Relaxed structures from a DFT study of C on Si's site next to a vacancy of Si in SiO2 (P3221)

They can include metastable forms, forms that only their symmetry keeps from distorting, and reference structures, such as a clean host or a free molecule. Many lattices were held, and may come from another functional. Learned potentials proposed many of the starting structures, and made any amorphous part.

A supercell with the defect (1 C, 48 O and 22 Si atoms), relaxed in r2SCAN:
71
Lattice="0 -8.5203 -5.416 0 8.5203 -5.416 9.8384 0 -5.416" pbc="T T T"
O 8.231 0.979 -14.141
O 6.475 -0.901 -13.428
Si 7.466 0.237 -12.865
Si 9.675 4.221 -12.783
Si 9.762 -4.222 -12.538
Si 2.774 0.189 -12.195
O 6.635 1.405 -12.159
O 3.718 -1.052 -11.778
O 9.185 -2.997 -11.688
O 8.386 -0.494 -11.734
O 8.606 4.84 -11.75
O 5.318 3.507 -11.398
Si 3.812 -2.451 -10.984
O 2.691 1.195 -10.863
Si 6.123 2.22 -10.88
Si 8.605 6.223 -10.925
Si 8.836 -1.716 -10.755
O 5.244 -2.417 -10.252
O 7.574 -5.765 -10.101
O 5.129 1.277 -10.018
O 9.752 -6.546 -9.931
O 7.322 2.7 -9.934
O 2.688 -2.555 -9.835
O 7.731 -2.247 -9.692
O 7.537 6.038 -9.749
Si 3.622 1.6 -9.52
C 8.533 -6.269 -9.22
Si 1.275 -2.365 -9.098
Si 6.258 -2.228 -9.021
Si 6.152 6.409 -9.033
Si 8.508 2.251 -8.95
O 3.803 3.067 -8.707
O 3.119 0.624 -8.358
O 0.88 -3.733 -8.327
O 8.177 0.837 -8.259
O 5.571 5.075 -8.344
O 8.747 -5.339 -8.233
O 3.798 -4.907 -8.189
O 6.161 -0.843 -8.18
O 1.324 -1.211 -7.968
O 5.926 -3.386 -7.934
O 8.619 3.381 -7.791
Si 4.649 3.97 -7.602
Si 7.285 -0.087 -7.286
Si 2.173 -0.044 -7.248
Si 4.695 -4.081 -7.134
O 8.275 -1.128 -6.56
O 5.655 3.108 -6.641
O 3.682 4.813 -6.591
O 1.148 0.972 -6.539
O 0.963 3.493 -6.473
O 3.693 -3.062 -6.369
O 0.902 -5.203 -6.179
O 3.132 -0.565 -6.068
O 6.565 0.75 -6.128
Si 1.175 2.218 -5.508
Si 6.231 2.162 -5.452
Si 3.627 -1.866 -5.276
O 0.542 -5.249 -4.798
O 0.195 6.528 -4.819
O 5.105 -1.581 -4.715
O 2.584 2.338 -4.739
O 0.263 -1.189 -4.467
O 0.022 2.095 -4.39
O 5.128 1.94 -4.309
O 2.646 -2.14 -4.01
Si 3.716 2.23 -3.597
Si 1.248 -1.72 -3.279
O 0.58 -3.089 -2.719
O 3.442 1.031 -2.562
O 1.49 -0.582 -2.105

A supercell with the defect (1 C, 96 O and 46 Si atoms), relaxed in PBEsol:
143
Lattice="-12.2981 4.2602 0 -2.4596 -12.7805 0 7.3788 4.2602 10.8321" pbc="T T T"
Si -11.062 -2.062 0.034
Si -8.63 -6.158 0.066
Si -13.492 -6.113 0.065
Si -8.447 2.222 0.073
O -2.233 -6.419 0.288
O -4.518 -1.728 0.545
O -4.636 -10.158 0.627
O -7.121 -5.966 0.635
O -9.579 -1.922 0.634
O -11.907 2.469 0.616
O -12.151 -5.54 0.842
O -7.003 2.446 0.757
O -4.705 -6.995 0.959
O -7.039 -2.158 1.062
O -12.064 -2.623 1.172
O -2.063 -2.388 1.168
O -9.491 1.6 1.153
O -4.531 1.668 1.191
O -2.184 -10.825 1.27
O -9.653 -6.298 1.319
Si -1.292 -6.55 1.605
Si -6.076 -6.579 1.717
Si -3.562 -2.242 1.751
Si -8.476 -2.081 1.798
Si -10.912 2.02 1.824
Si -3.679 -10.648 1.85
Si -5.968 1.919 1.885
Si -11.059 -5.889 2.048
O -3.993 -3.692 2.342
O -6.687 -7.915 2.394
O -1.299 -5.128 2.393
O -1.719 0.701 2.431
O -1.783 -7.786 2.516
O -6.433 0.529 2.553
O 0.801 -3.492 2.691
O -8.704 -3.385 2.725
O -11.519 -7.279 2.759
O -8.61 -0.83 2.812
O -10.672 3.321 2.757
O -5.807 -5.502 2.899
O -3.583 -1.139 2.941
O -3.669 -9.546 3.053
O -5.926 3.012 3.073
O -10.838 -4.69 3.192
Si -4.935 -4.293 3.522
Si -0.396 -4.299 3.457
Si -7.471 -8.572 3.647
Si -2.632 0.005 3.581
Si -7.55 0.063 3.633
Si -9.937 4.46 3.633
Si -2.639 -8.467 3.705
Si -9.573 -3.91 3.996
O -5.896 -3.088 4.016
O -1.332 -3.234 4.231
O -3.592 1.104 4.277
O -8.401 1.277 4.268
O -8.454 -7.557 4.409
O 1.206 1.064 4.369
O -3.474 -7.327 4.487
O 0.127 -5.538 4.457
O -1.676 -0.653 4.717
O -3.951 3.673 4.746
O -1.627 -9.146 4.769
O -8.756 -5.056 4.753
O -4.098 -4.825 4.821
O -6.791 -0.74 4.821
O -9.004 3.773 4.774
O -9.593 -2.738 5.23
Si -6.116 -2.132 5.305
Si -1.245 -2.073 5.364
Si -3.55 2.259 5.414
Si -8.526 2.382 5.448
Si -8.419 -6.403 5.535
Si 1.339 2.261 5.451
Si -3.566 -6.154 5.591
O 0.336 -5.175 5.896
O 0.275 -1.929 5.894
O -2.048 2.481 5.976
O 2.856 2.489 5.993
O -4.717 -1.827 6.061
O -7.072 2.636 6.117
O -6.962 -6.161 6.19
O -2.147 -5.707 6.28
O -7.138 -2.883 6.317
O -2.207 -2.486 6.6
O 2.727 -2.433 6.577
O -4.581 1.816 6.588
O 0.023 -6.294 6.665
Si -8.706 -2.591 6.664
O 0.427 1.808 6.71
O -7.012 6.007 6.706
O -4.494 -6.674 6.807
Si -3.68 -2.255 7.233
Si 1.221 -2.251 7.171
Si -6.064 2.005 7.223
Si 3.775 1.969 7.236
Si -1.077 2.109 7.215
C -1.331 -6.178 7.261
Si -5.986 -6.546 7.419
O -8.622 -1.214 7.624
O 3.087 -8.025 7.655
O -1.585 -7.48 7.659
O -6.643 0.57 7.704
O 3.216 0.564 7.805
O -1.665 0.778 7.906
O -4.153 -3.623 7.958
O 0.668 -3.555 7.964
O -3.993 4.805 8.024
O 1.165 -1.026 8.233
O -0.965 3.386 8.205
O -1.327 -5.318 8.341
O -3.592 -1.055 8.32
O 3.762 3.045 8.459
O -5.965 3.055 8.458
O -5.99 -5.404 8.581
Si -7.74 -0.216 8.619
Si 0.034 4.489 8.844
Si 2.23 -0.036 8.946
Si 2.303 -8.556 8.967
Si -2.644 0.077 8.982
Si -0.312 -4.23 9.063
Si -5.052 4.222 9.11
Si -4.995 -4.265 9.192
O 3.555 -3.395 9.34
O 1.435 -7.369 9.636
O -3.654 1.177 9.608
O 1.381 1.129 9.68
O -6.019 5.403 9.65
O -0.947 5.47 9.654
O -1.265 -3.16 9.849
O -6.88 -0.848 9.866
O 1.066 3.757 9.871
O -5.833 -3.136 9.961
O 3.147 -0.847 10.011
O -1.67 -0.55 10.109
O 5.821 3.682 10.08
O 0.623 -4.943 10.178
O -4.004 -4.874 10.319
O -4.202 3.65 10.37
Si 3.631 -2.298 10.551
Si 1.397 2.39 10.699
Si 1.3 -6.267 10.814
Si 6.301 2.302 10.79

A supercell with the defect (1 C, 96 O and 46 Si atoms), relaxed in RPBE:
143
Lattice="-12.2981 4.2602 0 -2.4596 -12.7805 0 7.3788 4.2602 10.8321" pbc="T T T"
Si -13.503 -6.131 0.037
Si -11.034 -2.02 0.017
Si -8.621 -6.151 0.069
Si -8.455 2.26 0.075
O -2.192 -6.415 0.278
O -4.509 -1.725 0.548
O -4.622 -10.148 0.624
O -7.1 -5.959 0.626
O -9.534 -1.844 0.586
O -11.895 2.459 0.612
O -6.985 2.502 0.713
O -12.139 -5.571 0.799
O -4.668 -6.958 1.007
O -7.021 -2.206 1.115
O -12.008 -2.591 1.185
O -2.055 -2.404 1.187
O -9.462 1.651 1.205
O -4.527 1.651 1.173
O -2.17 -10.877 1.258
O -9.634 -6.317 1.336
Si -1.257 -6.557 1.603
Si -6.073 -6.571 1.735
Si -3.665 -10.667 1.845
Si -3.564 -2.257 1.761
Si -8.488 -2.089 1.798
Si -5.976 1.922 1.849
Si -10.919 2.02 1.846
Si -11.069 -5.928 2.034
O -4.011 -3.716 2.338
O -6.684 -7.929 2.381
O -1.312 -5.147 2.422
O -1.726 0.68 2.416
O -1.73 -7.831 2.483
O -6.484 0.523 2.48
O -11.525 -7.348 2.704
O 0.825 -3.532 2.684
O -8.791 -3.418 2.673
O -10.763 3.313 2.817
O -5.855 -5.499 2.941
O -8.629 -0.87 2.859
O -3.594 -1.159 2.966
O -3.64 -9.566 3.057
O -5.932 2.988 3.068
O -10.899 -4.737 3.21
Si -4.96 -4.284 3.538
Si -0.37 -4.332 3.474
Si -7.482 -8.583 3.636
Si -2.632 -0.004 3.585
Si -7.562 0.076 3.618
Si -9.971 4.462 3.64
Si -2.621 -8.455 3.686
Si -9.617 -3.929 3.985
O -5.913 -3.057 4.016
O -8.43 1.295 4.237
O -1.293 -3.262 4.27
O -3.593 1.099 4.286
O -8.492 -7.571 4.38
O -3.479 -7.278 4.399
O 0.19 -5.596 4.437
O 1.204 1.134 4.356
O -8.758 -5.062 4.723
O -1.649 -0.651 4.711
O -1.628 -9.076 4.814
O -4.112 -4.797 4.848
O -6.749 -0.671 4.815
O -3.96 3.679 4.752
O -9.037 3.789 4.797
O -9.608 -2.748 5.228
Si -6.1 -2.082 5.305
Si -1.214 -2.067 5.376
Si -3.551 2.262 5.424
Si -8.532 2.385 5.44
Si -8.424 -6.411 5.508
Si 1.347 2.313 5.467
Si -3.565 -6.157 5.568
O 0.407 -5.252 5.907
O 0.311 -1.891 5.898
O -4.685 -1.786 6.048
O -2.044 2.5 5.986
O 2.874 2.534 6.001
O -6.946 -6.167 6.131
O -7.061 2.638 6.087
O -2.134 -5.737 6.27
O -7.127 -2.822 6.33
O -2.176 -2.463 6.626
O 2.748 -2.457 6.589
O -4.576 1.808 6.608
O 0.042 -6.379 6.677
Si -8.712 -2.58 6.665
O 0.44 1.835 6.729
O -6.998 6.002 6.705
O -4.488 -6.732 6.771
Si 1.24 -2.254 7.184
Si -3.668 -2.246 7.235
Si -6.075 2.002 7.219
Si 3.787 1.981 7.242
Si -1.08 2.096 7.229
C -1.33 -6.224 7.269
Si -5.988 -6.57 7.374
O -8.68 -1.196 7.636
O -1.61 -7.53 7.675
O -9.166 -3.782 7.658
O -6.659 0.562 7.697
O 3.216 0.571 7.804
O -4.149 -3.639 7.919
O 0.663 -3.57 7.947
O -1.659 0.727 7.871
O -4.024 4.785 7.979
O 1.184 -1.045 8.271
O -1.005 3.342 8.273
O -1.321 -5.352 8.356
O -3.61 -1.071 8.362
O -5.994 -5.425 8.54
O -6.007 3.058 8.461
O 3.774 3.053 8.476
Si -7.771 -0.201 8.626
Si -0.006 4.472 8.885
Si 2.32 -8.541 8.973
Si 2.24 -0.024 8.966
Si -2.642 0.076 8.987
Si -0.316 -4.232 9.063
Si -5.08 4.233 9.093
Si -5.014 -4.266 9.152
O 3.534 -3.363 9.353
O 1.44 -7.332 9.599
O -3.64 1.21 9.591
O -6.044 5.425 9.634
O 1.361 1.138 9.684
O -0.996 5.479 9.666
O -1.277 -3.148 9.833
O -5.891 -3.132 9.878
O -6.906 -0.826 9.881
O 1.032 3.771 9.935
O 3.181 -0.799 10.048
O -1.666 -0.523 10.136
O 5.822 3.713 10.119
O 0.632 -4.911 10.198
O -4.034 -4.838 10.318
O -4.208 3.687 10.358
Si 3.651 -2.269 10.573
Si 1.388 2.384 10.731
Si 1.309 -6.253 10.807
Si 6.298 2.308 10.799
